Relaxed surfaces of YZrN2 (R-3m)

Miller indices refer to the conventional cell with roughly a = 3.3 Å, c = 16.6 Å. A slab's termination, or an adsorbate's site, needn't be the most stable one. Unless it was free, the lattice is the bulk crystal's, which may come from another functional.

A (10-14) slab with F added as an adsorbate (FN16Y8Zr8), relaxed in r2SCAN with the first 16 atoms held:
33
Lattice="6.6514 0 0 0 6.7006 0 0 0 22.5007" pbc="T T F"
Y 1.663 1.736 6.47
Y 4.989 1.736 6.47
N 0 3.539 6.463
N 3.326 3.539 6.463
N 0 6.67 6.514
N 3.326 6.67 6.514
Zr 1.663 5.108 6.628
Zr 4.989 5.108 6.628
N 1.663 5.145 8.707
N 4.989 5.145 8.707
N 1.663 1.661 8.781
N 4.989 1.661 8.781
Zr 0 0.094 8.871
Zr 3.326 0.094 8.871
Y 0 3.362 8.861
Y 3.326 3.362 8.861
Y 1.663 5.106 11.148
Zr 1.663 1.642 11.151
Zr 4.989 1.631 11.158
Y 4.989 5.116 11.175
N -0.001 0.099 11.252
N 3.326 0.099 11.252
N 3.336 3.304 11.274
N 6.641 3.304 11.274
N 1.663 1.85 13.353
Zr 0.016 3.341 13.353
Zr 3.309 3.341 13.353
N 1.663 4.814 13.432
N 4.989 1.75 13.5
N 4.989 4.926 13.562
Y 0.061 0.006 13.737
Y 3.265 0.006 13.737
F 1.663 0.04 15.348

A (10-14) slab with F added as an adsorbate (FN16Y8Zr8), relaxed in r2SCAN with the first 16 atoms held:
33
Lattice="6.6514 0 0 0 6.7006 0 0 0 22.5007" pbc="T T F"
Y 1.663 1.736 6.47
Y 4.989 1.736 6.47
N 0 3.539 6.463
N 3.326 3.539 6.463
N 0 6.67 6.514
N 3.326 6.67 6.514
Zr 1.663 5.108 6.628
Zr 4.989 5.108 6.628
N 1.663 5.145 8.707
N 4.989 5.145 8.707
N 1.663 1.661 8.781
N 4.989 1.661 8.781
Zr 0 0.094 8.871
Zr 3.326 0.094 8.871
Y 0 3.362 8.861
Y 3.326 3.362 8.861
N 0 0.102 11.236
N 3.326 0.1 11.206
Zr 1.639 1.681 11.162
Zr 5.012 1.681 11.162
Y 1.643 5.07 11.161
Y 5.009 5.07 11.161
N 0 3.29 11.274
N 3.326 3.309 11.292
N 1.683 1.774 13.434
N 4.969 1.774 13.434
Zr 3.325 3.346 13.378
Y 3.325 0.01 13.537
N 1.677 4.933 13.518
N 4.975 4.933 13.518
Y 0 0.036 13.569
Zr -0.001 3.37 13.637
F 0.002 3.197 15.602
